Relaxed structures: F-43m TiPtSn(110) on P213 FeSi(110)

1 cell of TiPtSn(110) on 1 of FeSi(110), with [1-10] along [001]; the film is strained by +0.7% and +0.7% in the plane and −0.5% along its normal. The learned potential PET-MAD placed the film on the substrate, for up to three pairs of terminations. DFT then relaxed up to 6 Å on each side of the interface, with the rest of the substrate held and the rest of the film rigid, and the same atoms of each slab alone.

The interface (32 Fe, 11 Pt, 32 Si, 11 Sn and 11 Ti atoms), relaxed in r2SCAN+rVV10:
97
Lattice="4.3987 0 0 0 6.2207 0 0 0 61.44" pbc="T T F"
Si 2.655 6.091 6.959
Fe 0.466 5.555 7.533
Si 1.746 3.683 7.553
Fe 3.926 3.19 8.184
Fe 1.729 1.525 8.344
Si 3.979 1.023 8.869
Fe 2.7 5.338 9.092
Si 0.408 4.687 9.62
Si 2.605 3.083 9.992
Si 1.801 0.586 10.565
Fe 0.481 2.402 10.559
Fe 3.907 0.006 11.275
Fe 1.708 4.657 11.441
Fe 2.692 2.252 12.118
Si 3.994 4.094 12.121
Si 0.401 1.555 12.682
Si 2.601 0 13.102
Si 1.798 3.678 13.669
Fe 0.497 5.518 13.669
Fe 3.902 3.11 14.371
Fe 1.703 1.555 14.522
Si 3.997 0.988 15.224
Fe 2.696 5.368 15.224
Si 0.401 4.665 15.792
Si 2.601 3.11 16.212
Si 1.798 0.568 16.78
Fe 0.497 2.408 16.78
Fe 3.902 0 17.482
Fe 1.703 4.665 17.632
Fe 2.696 2.257 18.335
Si 3.997 4.098 18.335
Si 0.401 1.555 18.902
Si 2.601 0 19.322
Si 1.798 3.678 19.89
Fe 0.497 5.518 19.89
Fe 3.902 3.11 20.592
Fe 1.703 1.555 20.743
Si 3.997 0.988 21.445
Fe 2.696 5.368 21.445
Si 0.401 4.665 22.013
Si 2.601 3.11 22.433
Si 1.798 0.568 23
Fe 0.497 2.408 23
Fe 3.902 0 23.703
Fe 1.703 4.665 23.853
Fe 2.696 2.257 24.555
Si 3.997 4.098 24.555
Si 0.401 1.555 25.123
Si 2.601 0 25.543
Si 1.796 3.675 26.105
Fe 0.497 5.519 26.105
Fe 3.905 3.112 26.801
Fe 1.701 1.548 26.96
Si 3.996 0.978 27.668
Fe 2.689 5.365 27.667
Si 0.412 4.686 28.221
Si 2.585 3.106 28.612
Fe 0.495 2.417 29.184
Si 1.792 0.543 29.282
Fe 3.885 0.003 29.928
Fe 1.707 4.635 30.068
Si 3.975 4.096 30.602
Fe 2.665 2.217 30.788
Si 0.43 1.542 31.257
Pt 0.336 5.514 32.521
Ti 2.579 0.759 32.596
Sn 2.449 3.858 32.788
Sn 0.328 0.739 34.816
Ti 0.301 3.852 34.847
Pt 2.521 2.278 34.91
Ti 2.512 0.727 37.006
Sn 2.507 3.87 37.028
Pt 0.309 5.399 36.99
Sn 0.311 0.743 39.174
Pt 2.51 2.285 39.174
Ti 0.31 3.841 39.174
Ti 2.51 0.73 41.347
Sn 2.51 3.853 41.347
Pt 0.311 5.395 41.347
Sn 0.311 0.743 43.52
Pt 2.51 2.285 43.52
Ti 0.31 3.841 43.519
Ti 2.51 0.73 45.692
Sn 2.51 3.853 45.692
Pt 0.311 5.395 45.692
Sn 0.311 0.743 47.865
Pt 2.51 2.285 47.865
Ti 0.31 3.841 47.864
Ti 2.51 0.725 50.009
Sn 2.51 3.851 50.033
Pt 0.309 5.395 50.024
Sn 0.31 0.77 52.15
Pt 2.509 2.273 52.187
Ti 0.312 3.827 52.229
Ti 2.512 0.587 54.215
Pt 0.312 5.331 54.209
Sn 2.507 3.699 54.545

The strained slab of F-43m TiPtSn(110) alone (11 Pt, 11 Sn and 11 Ti atoms), relaxed in r2SCAN+rVV10:
33
Lattice="4.3987 0 0 0 6.2207 0 0 0 35.84" pbc="T T F"
Sn 2.51 3.627 6.847
Ti 2.51 0.598 7.231
Pt 0.311 5.325 7.247
Pt 2.51 2.232 9.247
Ti 0.31 3.812 9.198
Sn 0.31 0.745 9.296
Ti 2.509 0.694 11.426
Sn 2.509 3.827 11.401
Pt 0.31 5.37 11.428
Sn 0.31 0.721 13.581
Pt 2.51 2.263 13.58
Ti 0.309 3.819 13.58
Ti 2.509 0.708 15.753
Sn 2.509 3.831 15.753
Pt 0.31 5.373 15.753
Sn 0.31 0.721 17.926
Pt 2.51 2.263 17.925
Ti 0.309 3.819 17.925
Ti 2.509 0.708 20.098
Sn 2.509 3.831 20.098
Pt 0.31 5.373 20.098
Sn 0.31 0.721 22.271
Pt 2.51 2.263 22.271
Ti 0.309 3.819 22.271
Ti 2.51 0.704 24.415
Sn 2.509 3.829 24.439
Pt 0.308 5.373 24.43
Sn 0.309 0.749 26.556
Pt 2.508 2.251 26.593
Ti 0.311 3.806 26.635
Ti 2.511 0.565 28.622
Pt 0.311 5.309 28.615
Sn 2.506 3.678 28.951
